Relaxed structures from a DFT study of Ta on Zr's site in ZrO2 (P21/c)

They can include metastable forms and reference structures, such as a clean host or a free molecule. Learned potentials proposed many of the starting structures, and made any amorphous part.

A periodic cell (O96TaZr47, charge +1), relaxed in HSE06:
144
Lattice="-4.2653 -10.3944 -5.2491 4.2653 -10.3944 5.2491 -11.1837 5.1972 5.2491" pbc="T T T"
Zr -3.364 -10.179 -3.719
O -4.93 -9.054 -2.768
O -4.472 -11.729 -2.514
O -4.48 -6.52 -2.499
O -2.606 -14.701 -1.832
O -7.75 -9.494 -1.841
O -2.608 -9.495 -1.838
O -2.594 -4.269 -1.846
Zr -6.049 -10.611 -1.529
Zr -6.055 -5.417 -1.52
Zr -3.803 -13.213 -1.095
Zr -8.958 -8.015 -1.099
Zr -3.805 -8.009 -1.1
O -2.103 -17.299 -0.793
O -7.249 -12.09 -0.788
O -2.093 -12.099 -0.789
O -12.413 -6.888 -0.78
O -7.255 -6.894 -0.784
O -2.102 -6.886 -0.785
O -0.277 -19.598 -0.194
O -5.374 -14.332 -0.12
O -0.222 -14.334 -0.12
O -10.531 -9.126 -0.121
O -5.37 -9.127 -0.129
O -0.231 -9.128 -0.12
O -10.537 -3.93 -0.122
O -5.368 -3.927 -0.128
O -0.232 -3.92 -0.122
O -4.916 -11.658 0.117
O -10.075 -6.46 0.12
O -4.923 -6.457 0.128
O -3.045 -13.89 0.79
O -8.196 -8.698 0.784
O -3.037 -8.691 0.787
O -13.391 -3.484 0.782
O -8.196 -3.501 0.782
O -3.034 -3.473 0.76
Zr -1.358 -17.962 1.104
Zr -6.488 -12.769 1.097
Zr -1.343 -12.771 1.098
Zr -11.638 -7.575 1.101
Zr -6.492 -7.574 1.102
Zr -1.337 -7.573 1.099
Zr -11.652 -2.378 1.094
Zr -6.494 -2.378 1.099
Zr -1.332 -2.382 1.113
Zr -4.254 -15.37 1.525
Zr 0.895 -15.375 1.526
Zr -9.398 -10.175 1.521
Zr -4.246 -10.171 1.522
Zr 0.901 -10.178 1.519
Zr -9.402 -4.975 1.525
Zr -4.243 -4.969 1.524
Zr 0.899 -4.98 1.53
Zr -4.252 0.217 1.528
O -2.545 -16.492 1.837
O -7.695 -11.295 1.838
O -2.531 -11.284 1.836
O -12.851 -6.093 1.835
O -7.701 -6.102 1.847
O -2.54 -6.088 1.833
O -7.697 -0.903 1.841
O -2.54 -0.9 1.828
O -5.824 -14.258 2.502
O -0.67 -14.251 2.509
O -10.972 -9.068 2.503
O -5.815 -9.059 2.502
O -0.609 -9.061 2.517
O -10.978 -3.861 2.499
O -5.818 -3.861 2.5
O -0.67 -3.855 2.503
O -5.82 1.333 2.504
O -5.371 -16.923 2.742
O -10.518 -11.752 2.737
O -5.36 -11.726 2.743
O -0.198 -11.723 2.748
O -10.52 -6.534 2.746
O -0.215 -6.53 2.748
O -10.521 -1.33 2.744
O -5.362 -1.332 2.743
O -5.364 -6.523 2.755
O -8.646 -14.686 3.402
O -3.491 -14.692 3.408
O -8.64 -9.493 3.413
O -3.477 -9.484 3.405
O 1.751 -9.53 3.448
O -8.643 -4.293 3.41
O -3.481 -4.285 3.399
O -8.639 0.896 3.416
Zr -6.935 -15.811 3.723
Zr -12.082 -10.616 3.718
Zr -6.936 -10.616 3.721
Zr -1.785 -10.614 3.727
Zr -12.084 -5.412 3.723
Zr -6.937 -5.413 3.726
Zr -1.785 -5.417 3.724
Zr -12.085 -0.214 3.723
Zr -6.931 -0.221 3.726
Zr -9.849 -13.218 4.139
Zr -4.695 -13.213 4.149
Zr 0.44 -13.214 4.137
Zr -9.843 -8.016 4.148
Zr -9.847 -2.814 4.146
Zr -4.691 -2.813 4.147
Zr -4.691 -8.015 4.15
Zr 0.463 -8.009 4.163
Zr -9.831 2.369 4.158
O 2.2 -12.017 4.418
O -8.147 -12.099 4.457
O -2.987 -12.091 4.462
O -8.149 -6.879 4.485
O -2.991 -6.887 4.469
O -8.14 -1.702 4.467
O -6.269 -9.125 5.128
O -1.111 -9.131 5.126
O -6.262 -3.93 5.131
O -10.993 3.961 5.333
O -10.965 -11.68 5.37
O -5.816 -11.659 5.37
O -0.649 -11.661 5.366
O -10.945 -6.455 5.379
O -5.811 -6.467 5.396
O -0.646 -6.474 5.366
O -10.956 -1.259 5.37
O -5.807 -1.264 5.367
O -9.085 -8.679 6.044
O -3.929 -8.702 6.032
O 1.213 -8.691 6.036
O -9.089 -3.499 6.044
O -3.931 -3.501 6.032
O -9.093 1.712 6.042
Zr -7.378 -7.589 6.344
Zr -2.228 -7.58 6.349
Zr -7.384 -2.384 6.343
Zr -5.133 -10.178 6.772
Zr -5.13 -4.969 6.77
O -8.582 -11.285 7.085
O -8.541 -6.06 7.146
O -3.451 -6.112 7.097
O -8.579 -0.896 7.083
O -6.689 -9.042 7.751
O -6.754 -3.912 7.767
O -6.313 -6.49 8.058
Ta -7.824 -5.435 8.974

A periodic cell (O96TaZr47, net moment 1 μB), relaxed in HSE06:
144
Lattice="-4.2653 -10.3944 -5.2491 4.2653 -10.3944 5.2491 -11.1837 5.1972 5.2491" pbc="T T T"
Zr -3.379 -10.181 -3.728
O -4.936 -9.059 -2.74
O -4.476 -11.728 -2.509
O -4.477 -6.527 -2.5
O -2.602 -14.688 -1.84
O -7.757 -9.497 -1.831
O -2.607 -9.495 -1.841
O -2.598 -4.292 -1.837
Zr -6.051 -10.612 -1.524
Zr -6.049 -5.415 -1.523
Zr -3.804 -13.214 -1.098
Zr -8.959 -8.014 -1.096
Zr -3.807 -8.015 -1.097
O -2.111 -17.27 -0.776
O -7.251 -12.095 -0.787
O -2.096 -12.093 -0.785
O -12.403 -6.898 -0.789
O -7.253 -6.896 -0.783
O -2.1 -6.897 -0.788
O -0.305 -19.531 -0.125
O -5.375 -14.326 -0.124
O -0.226 -14.328 -0.121
O -10.53 -9.13 -0.121
O -5.377 -9.128 -0.118
O -0.229 -9.128 -0.121
O -10.531 -3.935 -0.125
O -5.369 -3.927 -0.124
O -0.228 -3.931 -0.123
O -4.919 -11.658 0.121
O -10.073 -6.463 0.123
O -4.921 -6.46 0.124
O -3.043 -13.89 0.787
O -8.2 -8.695 0.792
O -3.043 -8.695 0.789
O -13.37 -3.51 0.776
O -8.197 -3.5 0.786
O -3.041 -3.481 0.781
Zr -1.344 -17.971 1.101
Zr -6.492 -12.776 1.098
Zr -1.338 -12.771 1.101
Zr -11.644 -7.575 1.1
Zr -6.492 -7.577 1.102
Zr -1.337 -7.576 1.099
Zr -11.656 -2.383 1.088
Zr -6.49 -2.38 1.098
Zr -1.338 -2.371 1.101
Zr -4.248 -15.373 1.524
Zr 0.896 -15.374 1.525
Zr -9.402 -10.177 1.526
Zr -4.25 -10.175 1.529
Zr 0.909 -10.17 1.536
Zr -9.402 -4.977 1.524
Zr -4.245 -4.974 1.523
Zr 0.898 -4.977 1.526
Zr -4.251 0.221 1.528
O -2.545 -16.485 1.845
O -7.696 -11.293 1.837
O -2.538 -11.292 1.839
O -12.852 -6.096 1.835
O -7.699 -6.1 1.843
O -2.54 -6.091 1.831
O -7.696 -0.902 1.837
O -2.547 -0.895 1.842
O -5.818 -14.259 2.501
O -0.666 -14.251 2.506
O -10.97 -9.063 2.502
O -5.82 -9.062 2.506
O -0.645 -9.065 2.505
O -10.976 -3.864 2.498
O -5.82 -3.865 2.501
O -0.668 -3.861 2.503
O -5.822 1.333 2.504
O -5.363 -16.927 2.746
O -10.521 -11.748 2.745
O -5.365 -11.73 2.747
O -0.2 -11.723 2.749
O -10.519 -6.532 2.748
O -5.364 -6.53 2.744
O -0.214 -6.534 2.745
O -10.518 -1.336 2.742
O -5.365 -1.335 2.746
O -8.635 -14.693 3.396
O -3.488 -14.69 3.414
O -8.645 -9.499 3.42
O -3.484 -9.496 3.411
O 1.715 -9.477 3.423
O -8.641 -4.298 3.409
O -3.486 -4.297 3.407
O -8.641 0.896 3.412
Zr -6.935 -15.813 3.717
Zr -12.082 -10.617 3.724
Zr -6.946 -10.626 3.727
Zr -1.781 -10.615 3.727
Zr -12.086 -5.413 3.723
Zr -6.934 -5.417 3.724
Zr -1.781 -5.42 3.723
Zr -12.081 -0.22 3.724
Zr -6.934 -0.22 3.724
Zr -9.874 -13.252 4.146
Zr -4.694 -13.215 4.149
Zr 0.471 -13.204 4.148
Zr -4.694 -8.018 4.15
Zr -9.844 -2.818 4.146
Zr -9.842 2.381 4.148
Zr -9.844 -8.013 4.153
Zr 0.474 -8.023 4.153
Zr -4.691 -2.819 4.15
O -8.153 -12.111 4.455
O -2.987 -12.093 4.463
O 2.197 -12.064 4.452
O -8.143 -6.889 4.475
O -2.987 -6.9 4.456
O -8.139 -1.701 4.462
O -6.268 -9.134 5.129
O -1.115 -9.132 5.126
O -6.262 -3.933 5.128
O -10.969 3.945 5.345
O -10.957 -11.665 5.371
O -5.817 -11.664 5.37
O -0.653 -11.659 5.371
O -10.945 -6.456 5.38
O -5.802 -6.468 5.367
O -0.657 -6.46 5.37
O -10.954 -1.264 5.369
O -5.807 -1.265 5.371
O -3.933 -8.698 6.034
O 1.203 -8.681 6.048
O -9.083 -3.5 6.032
O -3.931 -3.499 6.032
O -9.087 1.706 6.035
O -9.089 -8.679 6.05
Zr -7.37 -7.583 6.349
Zr -2.224 -7.578 6.344
Zr -7.38 -2.381 6.348
Zr -5.134 -10.179 6.774
Zr -5.138 -4.981 6.775
O -8.582 -11.293 7.083
O -8.53 -6.059 7.121
O -3.429 -6.102 7.081
O -8.582 -0.899 7.086
O -6.7 -9.058 7.752
O -6.738 -3.889 7.753
O -6.249 -6.521 7.991
Ta -7.8 -5.428 8.952

A periodic cell (O96TaZr47, charge +1), relaxed in DD-r2SCAN (20.6% exact exchange):
144
Lattice="-4.2734 -10.3983 -5.2344 4.2734 -10.3983 5.2344 -11.1317 5.1992 5.2344" pbc="T T T"
Zr -3.371 -10.19 -3.709
O -4.935 -9.057 -2.752
O -4.462 -11.737 -2.512
O -4.469 -6.527 -2.498
O -2.625 -14.733 -1.805
O -7.753 -9.523 -1.814
O -2.626 -9.525 -1.811
O -2.61 -4.295 -1.82
Zr -6.037 -10.612 -1.523
Zr -6.042 -5.415 -1.515
Zr -3.798 -13.214 -1.091
Zr -8.939 -8.014 -1.095
Zr -3.8 -8.009 -1.096
O -2.082 -17.333 -0.812
O -7.215 -12.12 -0.805
O -2.073 -12.13 -0.808
O -12.363 -6.917 -0.798
O -7.22 -6.923 -0.802
O -2.082 -6.915 -0.803
O -0.287 -19.611 -0.185
O -5.368 -14.341 -0.112
O -0.23 -14.343 -0.112
O -10.51 -9.133 -0.113
O -5.364 -9.134 -0.12
O -0.239 -9.135 -0.112
O -10.516 -3.935 -0.114
O -5.361 -3.931 -0.12
O -0.241 -3.925 -0.116
O -4.895 -11.662 0.111
O -10.039 -6.462 0.114
O -4.901 -6.458 0.122
O -3.051 -13.871 0.809
O -8.188 -8.678 0.804
O -3.044 -8.671 0.807
O -13.369 -3.462 0.802
O -8.187 -3.48 0.801
O -3.038 -3.454 0.778
Zr -1.348 -17.976 1.1
Zr -6.465 -12.781 1.096
Zr -1.334 -12.783 1.096
Zr -11.6 -7.585 1.099
Zr -6.468 -7.584 1.1
Zr -1.327 -7.583 1.097
Zr -11.614 -2.386 1.092
Zr -6.471 -2.385 1.097
Zr -1.324 -2.388 1.11
Zr -4.238 -15.383 1.522
Zr 0.897 -15.387 1.522
Zr -9.367 -10.186 1.518
Zr -4.23 -10.181 1.519
Zr 0.903 -10.189 1.517
Zr -9.371 -4.984 1.522
Zr -4.227 -4.978 1.521
Zr 0.9 -4.988 1.526
Zr -4.236 0.21 1.525
O -2.513 -16.476 1.811
O -7.65 -11.277 1.814
O -2.499 -11.265 1.81
O -12.789 -6.071 1.809
O -7.655 -6.082 1.822
O -2.509 -6.068 1.808
O -7.652 -0.88 1.816
O -2.51 -0.879 1.806
O -5.806 -14.263 2.502
O -0.666 -14.255 2.509
O -10.939 -9.07 2.503
O -5.798 -9.062 2.503
O -0.605 -9.065 2.517
O -10.945 -3.862 2.5
O -5.801 -3.862 2.501
O -0.666 -3.856 2.503
O -5.802 1.334 2.505
O -5.337 -16.933 2.729
O -10.471 -11.761 2.724
O -5.327 -11.735 2.73
O -0.18 -11.731 2.735
O -10.473 -6.539 2.733
O -5.331 -6.529 2.742
O -0.197 -6.537 2.735
O -10.474 -1.335 2.731
O -5.33 -1.336 2.73
O -8.627 -14.718 3.415
O -3.486 -14.723 3.42
O -8.621 -9.522 3.426
O -3.473 -9.514 3.418
O -8.623 -4.321 3.423
O -3.476 -4.312 3.411
O -8.62 0.87 3.429
O 1.746 -9.557 3.459
Zr -6.9 -15.813 3.713
Zr -12.033 -10.616 3.709
Zr -6.901 -10.616 3.711
Zr -1.765 -10.615 3.718
Zr -12.035 -5.411 3.714
Zr -6.902 -5.411 3.716
Zr -1.764 -5.415 3.714
Zr -12.035 -0.211 3.714
Zr -6.897 -0.218 3.717
Zr -9.807 -13.219 4.129
Zr -4.668 -13.214 4.138
Zr 0.454 -13.215 4.127
Zr -9.802 -8.015 4.137
Zr -4.664 -8.014 4.14
Zr -9.805 -2.811 4.135
Zr -4.664 -2.81 4.137
Zr -9.79 2.374 4.147
Zr 0.477 -8.009 4.151
O -8.09 -12.13 4.425
O -2.944 -12.121 4.429
O 2.225 -12.042 4.388
O -2.948 -6.915 4.436
O -8.083 -1.729 4.435
O -8.093 -6.906 4.454
O -6.239 -9.133 5.121
O -1.096 -9.138 5.119
O -6.233 -3.935 5.125
O -10.906 -11.683 5.349
O -5.772 -11.663 5.349
O -0.62 -11.665 5.346
O -0.616 -6.475 5.345
O -5.764 -1.263 5.348
O -10.936 3.965 5.31
O -10.887 -6.457 5.358
O -5.767 -6.469 5.376
O -10.897 -1.258 5.35
O -9.055 -8.659 6.049
O -3.913 -8.682 6.038
O 1.216 -8.673 6.04
O -9.058 -3.479 6.049
O -3.916 -3.479 6.039
O -9.065 1.739 6.048
Zr -7.333 -7.597 6.329
Zr -2.196 -7.589 6.332
Zr -7.338 -2.392 6.328
Zr -5.094 -10.189 6.754
Zr -5.092 -4.978 6.754
O -8.513 -11.266 7.044
O -8.51 -0.872 7.042
O -3.396 -6.092 7.057
O -8.474 -6.042 7.111
O -6.649 -9.044 7.736
O -6.716 -3.915 7.755
O -6.258 -6.494 8.03
Ta -7.766 -5.433 8.95

A periodic cell (O96TaZr47, net moment 1 μB), relaxed in DD-r2SCAN (20.6% exact exchange):
144
Lattice="-4.2734 -10.3983 -5.2344 4.2734 -10.3983 5.2344 -11.1317 5.1992 5.2344" pbc="T T T"
Zr -3.385 -10.189 -3.719
O -4.94 -9.06 -2.727
O -4.466 -11.734 -2.508
O -4.466 -6.532 -2.499
O -2.618 -14.717 -1.814
O -7.759 -9.524 -1.804
O -2.624 -9.522 -1.814
O -2.615 -4.317 -1.811
Zr -6.038 -10.611 -1.518
Zr -6.036 -5.411 -1.518
Zr -3.799 -13.213 -1.095
Zr -8.939 -8.012 -1.093
Zr -3.802 -8.013 -1.094
O -2.091 -17.299 -0.792
O -7.216 -12.123 -0.804
O -2.076 -12.122 -0.804
O -12.354 -6.924 -0.807
O -7.218 -6.923 -0.801
O -2.08 -6.924 -0.806
O -0.306 -19.546 -0.121
O -5.368 -14.333 -0.116
O -0.233 -14.335 -0.113
O -10.508 -9.135 -0.114
O -5.369 -9.134 -0.111
O -0.236 -9.133 -0.114
O -10.509 -3.938 -0.117
O -5.362 -3.93 -0.116
O -0.236 -3.934 -0.116
O -4.897 -11.66 0.115
O -10.037 -6.463 0.116
O -4.899 -6.459 0.117
O -3.049 -13.871 0.806
O -8.191 -8.674 0.811
O -3.049 -8.674 0.809
O -13.346 -3.485 0.795
O -8.188 -3.476 0.805
O -3.047 -3.46 0.8
Zr -1.336 -17.983 1.098
Zr -6.468 -12.785 1.096
Zr -1.328 -12.78 1.099
Zr -11.606 -7.583 1.097
Zr -6.468 -7.585 1.099
Zr -1.328 -7.584 1.097
Zr -11.617 -2.388 1.086
Zr -6.466 -2.386 1.095
Zr -1.329 -2.377 1.099
Zr -4.231 -15.384 1.521
Zr 0.898 -15.384 1.521
Zr -9.371 -10.185 1.523
Zr -4.233 -10.184 1.525
Zr 0.911 -10.178 1.533
Zr -9.371 -4.984 1.52
Zr -4.229 -4.981 1.52
Zr 0.9 -4.983 1.522
Zr -4.235 0.216 1.524
O -2.513 -16.468 1.82
O -7.65 -11.272 1.812
O -2.507 -11.272 1.814
O -12.791 -6.073 1.809
O -7.653 -6.078 1.817
O -2.509 -6.069 1.806
O -7.649 -0.877 1.811
O -2.516 -0.872 1.819
O -5.799 -14.262 2.501
O -0.662 -14.254 2.506
O -10.937 -9.063 2.502
O -5.802 -9.063 2.506
O -0.642 -9.066 2.505
O -10.943 -3.863 2.498
O -5.801 -3.864 2.501
O -0.664 -3.861 2.503
O -5.803 1.337 2.504
O -5.33 -16.935 2.733
O -10.472 -11.752 2.731
O -5.332 -11.736 2.733
O -0.182 -11.729 2.736
O -10.471 -6.535 2.735
O -5.33 -6.534 2.731
O -0.195 -6.539 2.732
O -10.47 -1.338 2.729
O -5.332 -1.337 2.733
O -8.614 -14.72 3.408
O -3.483 -14.72 3.426
O -8.624 -9.525 3.431
O -3.48 -9.524 3.423
O 1.708 -9.497 3.43
O -8.62 -4.323 3.42
O -3.481 -4.323 3.419
O -8.621 0.873 3.424
Zr -6.9 -15.813 3.707
Zr -12.032 -10.615 3.714
Zr -6.91 -10.623 3.716
Zr -1.761 -10.614 3.717
Zr -12.036 -5.409 3.713
Zr -6.898 -5.413 3.713
Zr -1.76 -5.416 3.713
Zr -12.031 -0.214 3.714
Zr -6.899 -0.215 3.714
Zr -9.829 -13.248 4.134
Zr -4.666 -13.214 4.138
Zr 0.484 -13.203 4.138
Zr -9.801 -8.009 4.142
Zr -4.665 -8.015 4.138
Zr 0.487 -8.021 4.141
Zr -9.802 -2.814 4.134
Zr -4.663 -2.815 4.139
Zr -9.801 2.388 4.137
O -8.096 -12.136 4.424
O -2.944 -12.122 4.43
O 2.22 -12.089 4.425
O -8.086 -6.913 4.444
O -2.943 -6.926 4.424
O -8.081 -1.725 4.429
O -6.238 -9.138 5.122
O -1.099 -9.137 5.118
O -6.232 -3.936 5.119
O -5.772 -11.665 5.349
O -5.758 -6.467 5.347
O -0.627 -6.459 5.35
O -10.895 -1.262 5.349
O -10.911 3.948 5.324
O -10.898 -11.668 5.351
O -0.624 -11.661 5.351
O -10.886 -6.456 5.359
O -5.762 -1.263 5.35
O -3.916 -8.676 6.039
O -9.05 -3.478 6.033
O -3.914 -3.476 6.037
O -9.056 1.732 6.04
O -9.057 -8.657 6.054
O 1.208 -8.663 6.051
Zr -7.323 -7.591 6.332
Zr -2.192 -7.586 6.327
Zr -7.333 -2.387 6.33
Zr -5.095 -10.188 6.755
Zr -5.099 -4.987 6.757
O -8.513 -11.272 7.043
O -3.375 -6.078 7.042
O -8.512 -0.876 7.046
O -8.462 -6.04 7.084
O -6.66 -9.06 7.737
O -6.694 -3.886 7.736
O -6.193 -6.528 7.961
Ta -7.743 -5.428 8.925

A periodic cell (O96TaZr47, charge +1), relaxed in r2SCAN:
144
Lattice="-4.2817 -10.4501 -5.2588 4.2817 -10.4501 5.2588 -11.1779 5.2251 5.2588" pbc="T T T"
Zr -3.38 -10.236 -3.728
O -4.952 -9.102 -2.766
O -4.471 -11.797 -2.522
O -4.478 -6.56 -2.508
O -2.632 -14.809 -1.808
O -7.778 -9.573 -1.818
O -2.633 -9.575 -1.815
O -2.616 -4.319 -1.824
Zr -6.054 -10.669 -1.528
Zr -6.059 -5.447 -1.519
Zr -3.812 -13.285 -1.098
Zr -8.971 -8.059 -1.103
Zr -3.815 -8.053 -1.103
O -2.088 -17.422 -0.82
O -7.24 -12.184 -0.813
O -2.079 -12.193 -0.816
O -12.406 -6.955 -0.807
O -7.244 -6.96 -0.811
O -2.089 -6.952 -0.811
O -0.291 -19.71 -0.187
O -5.39 -14.413 -0.114
O -0.234 -14.415 -0.114
O -10.551 -9.179 -0.115
O -5.386 -9.18 -0.122
O -0.243 -9.181 -0.114
O -10.556 -3.955 -0.116
O -5.383 -3.952 -0.122
O -0.245 -3.946 -0.117
O -4.909 -11.72 0.114
O -10.071 -6.494 0.116
O -4.916 -6.49 0.124
O -3.063 -13.938 0.818
O -8.218 -8.719 0.812
O -3.055 -8.712 0.815
O -13.417 -3.476 0.81
O -8.217 -3.495 0.809
O -3.05 -3.469 0.785
Zr -1.352 -18.061 1.108
Zr -6.487 -12.84 1.103
Zr -1.338 -12.842 1.103
Zr -11.641 -7.618 1.106
Zr -6.491 -7.616 1.108
Zr -1.332 -7.616 1.104
Zr -11.655 -2.393 1.099
Zr -6.493 -2.392 1.105
Zr -1.327 -2.396 1.118
Zr -4.257 -15.455 1.527
Zr 0.896 -15.459 1.526
Zr -9.405 -10.232 1.523
Zr -4.249 -10.227 1.524
Zr 0.901 -10.235 1.521
Zr -9.408 -5.004 1.526
Zr -4.245 -4.998 1.526
Zr 0.9 -5.009 1.531
Zr -4.255 0.215 1.53
O -2.524 -16.556 1.816
O -7.679 -11.33 1.818
O -2.511 -11.318 1.814
O -12.837 -6.098 1.813
O -7.685 -6.109 1.826
O -2.52 -6.095 1.812
O -7.681 -0.882 1.82
O -2.521 -0.881 1.81
O -5.833 -14.333 2.513
O -0.675 -14.326 2.519
O -10.985 -9.115 2.513
O -5.825 -9.106 2.513
O -0.615 -9.11 2.527
O -10.991 -3.88 2.51
O -5.827 -3.881 2.511
O -0.675 -3.875 2.514
O -5.829 1.341 2.515
O -5.356 -17.018 2.743
O -10.508 -11.82 2.738
O -5.346 -11.794 2.745
O -0.181 -11.79 2.749
O -10.51 -6.573 2.747
O -0.198 -6.57 2.749
O -10.512 -1.342 2.745
O -5.349 -1.343 2.745
O -5.35 -6.563 2.756
O -8.661 -14.794 3.435
O -3.502 -14.799 3.44
O -8.656 -9.572 3.447
O -3.49 -9.564 3.439
O -8.658 -4.345 3.443
O -3.492 -4.336 3.432
O -8.656 0.871 3.45
O 1.746 -9.606 3.479
Zr -6.927 -15.897 3.733
Zr -12.078 -10.673 3.728
Zr -6.929 -10.674 3.731
Zr -1.775 -10.672 3.737
Zr -12.081 -5.442 3.733
Zr -6.929 -5.443 3.736
Zr -1.773 -5.447 3.734
Zr -12.08 -0.217 3.733
Zr -6.925 -0.223 3.736
Zr -9.85 -13.291 4.146
Zr 0.448 -13.285 4.144
Zr -4.692 -13.285 4.155
Zr -9.844 -8.059 4.155
Zr -4.688 -8.058 4.157
Zr 0.471 -8.054 4.168
Zr -9.847 -2.83 4.152
Zr -4.688 -2.829 4.154
Zr -9.832 2.382 4.164
O -8.125 -12.193 4.44
O -2.96 -12.185 4.445
O 2.227 -12.105 4.405
O -2.964 -6.953 4.452
O -8.127 -6.943 4.471
O -8.117 -1.741 4.451
O -6.271 -9.179 5.143
O -1.109 -9.185 5.141
O -6.265 -3.955 5.147
O -10.978 3.983 5.338
O -10.948 -11.74 5.375
O -5.796 -11.721 5.376
O -0.626 -11.722 5.372
O -10.929 -6.488 5.383
O -5.791 -6.5 5.403
O -0.621 -6.507 5.371
O -10.939 -1.264 5.376
O -5.788 -1.269 5.374
O -9.095 -8.699 6.082
O -3.935 -8.723 6.071
O 1.213 -8.714 6.073
O -9.098 -3.493 6.082
O -3.938 -3.493 6.071
O -9.105 1.75 6.08
Zr -7.366 -7.63 6.361
Zr -2.21 -7.622 6.364
Zr -7.37 -2.399 6.359
Zr -5.123 -10.235 6.784
Zr -5.121 -4.998 6.783
O -8.553 -11.319 7.072
O -8.515 -6.069 7.14
O -3.417 -6.119 7.085
O -8.549 -0.874 7.07
O -6.686 -9.088 7.771
O -6.751 -3.932 7.79
O -6.289 -6.527 8.068
Ta -7.806 -5.465 8.993

A periodic cell (O96TaZr47, net moment 1 μB), relaxed in r2SCAN:
144
Lattice="-4.2817 -10.4501 -5.2588 4.2817 -10.4501 5.2588 -11.1779 5.2251 5.2588" pbc="T T T"
Zr -3.394 -10.236 -3.737
O -4.957 -9.103 -2.742
O -4.473 -11.793 -2.519
O -4.474 -6.564 -2.509
O -2.628 -14.796 -1.816
O -7.784 -9.574 -1.808
O -2.632 -9.573 -1.818
O -2.619 -4.338 -1.816
Zr -6.056 -10.667 -1.523
Zr -6.054 -5.443 -1.523
Zr -3.813 -13.283 -1.101
Zr -8.972 -8.057 -1.1
Zr -3.815 -8.056 -1.101
O -2.094 -17.393 -0.805
O -7.239 -12.187 -0.814
O -2.08 -12.187 -0.813
O -12.398 -6.962 -0.815
O -7.242 -6.96 -0.809
O -2.085 -6.96 -0.814
O -0.33 -19.653 -0.127
O -5.389 -14.406 -0.118
O -0.237 -14.408 -0.115
O -10.55 -9.182 -0.115
O -5.391 -9.179 -0.112
O -0.24 -9.179 -0.115
O -10.551 -3.959 -0.119
O -5.383 -3.95 -0.119
O -0.241 -3.953 -0.119
O -4.91 -11.716 0.116
O -10.07 -6.494 0.118
O -4.913 -6.491 0.12
O -3.061 -13.936 0.816
O -8.221 -8.714 0.82
O -3.059 -8.713 0.818
O -13.402 -3.497 0.803
O -8.218 -3.491 0.813
O -3.057 -3.47 0.805
Zr -1.339 -18.067 1.105
Zr -6.49 -12.844 1.103
Zr -1.332 -12.839 1.106
Zr -11.646 -7.616 1.104
Zr -6.49 -7.617 1.107
Zr -1.33 -7.617 1.104
Zr -11.659 -2.396 1.092
Zr -6.488 -2.394 1.102
Zr -1.333 -2.384 1.109
Zr -4.25 -15.456 1.525
Zr 0.897 -15.457 1.525
Zr -9.409 -10.232 1.527
Zr -4.252 -10.229 1.53
Zr 0.91 -10.225 1.538
Zr -9.409 -5.004 1.525
Zr -4.247 -5 1.524
Zr 0.899 -5.004 1.528
Zr -4.254 0.222 1.528
O -2.523 -16.546 1.822
O -7.678 -11.325 1.815
O -2.516 -11.323 1.817
O -12.839 -6.1 1.813
O -7.682 -6.106 1.822
O -2.518 -6.094 1.807
O -7.678 -0.879 1.815
O -2.526 -0.871 1.822
O -5.826 -14.332 2.51
O -0.67 -14.324 2.517
O -10.983 -9.108 2.512
O -5.829 -9.107 2.517
O -0.645 -9.112 2.517
O -10.989 -3.881 2.508
O -5.828 -3.882 2.511
O -0.674 -3.878 2.513
O -5.83 1.343 2.515
O -5.348 -17.02 2.745
O -10.512 -11.815 2.744
O -5.35 -11.795 2.747
O -0.18 -11.788 2.748
O -10.509 -6.569 2.748
O -5.349 -6.567 2.746
O -0.197 -6.573 2.745
O -10.508 -1.346 2.742
O -5.351 -1.345 2.746
O -8.651 -14.8 3.427
O -3.5 -14.798 3.446
O -3.496 -9.574 3.444
O -8.656 -4.347 3.441
O -3.497 -4.347 3.438
O -8.657 0.872 3.447
O -8.66 -9.576 3.453
O 1.721 -9.559 3.457
Zr -6.928 -15.897 3.724
Zr -12.078 -10.673 3.733
Zr -6.938 -10.682 3.736
Zr -1.769 -10.672 3.737
Zr -12.081 -5.44 3.733
Zr -6.925 -5.444 3.734
Zr -1.768 -5.448 3.733
Zr -12.076 -0.22 3.733
Zr -6.925 -0.221 3.734
Zr -9.874 -13.322 4.151
Zr -4.69 -13.285 4.155
Zr 0.479 -13.274 4.153
Zr -9.844 -8.054 4.159
Zr -4.69 -8.06 4.156
Zr 0.482 -8.069 4.16
Zr -9.843 -2.832 4.151
Zr -4.685 -2.833 4.155
Zr -9.841 2.392 4.155
O -8.13 -12.204 4.436
O -2.96 -12.186 4.445
O 2.226 -12.138 4.432
O -2.959 -6.964 4.438
O -8.114 -1.738 4.445
O -8.122 -6.949 4.463
O -6.271 -9.186 5.144
O -1.117 -9.185 5.142
O -6.262 -3.956 5.142
O -10.961 3.972 5.347
O -10.94 -11.726 5.376
O -5.797 -11.724 5.375
O -0.63 -11.719 5.377
O -10.927 -6.486 5.385
O -5.781 -6.501 5.375
O -0.631 -6.492 5.374
O -10.936 -1.267 5.374
O -5.784 -1.268 5.375
O -9.1 -8.694 6.089
O -3.939 -8.717 6.072
O 1.201 -8.7 6.084
O -9.09 -3.494 6.069
O -3.935 -3.489 6.069
O -9.099 1.746 6.074
Zr -7.357 -7.624 6.365
Zr -2.205 -7.619 6.358
Zr -7.364 -2.395 6.362
Zr -5.123 -10.235 6.783
Zr -5.128 -5.006 6.786
O -8.551 -11.323 7.069
O -8.498 -6.062 7.123
O -3.397 -6.108 7.069
O -8.552 -0.874 7.072
O -6.692 -9.101 7.771
O -6.744 -3.912 7.777
O -6.227 -6.552 8.011
Ta -7.778 -5.456 8.972
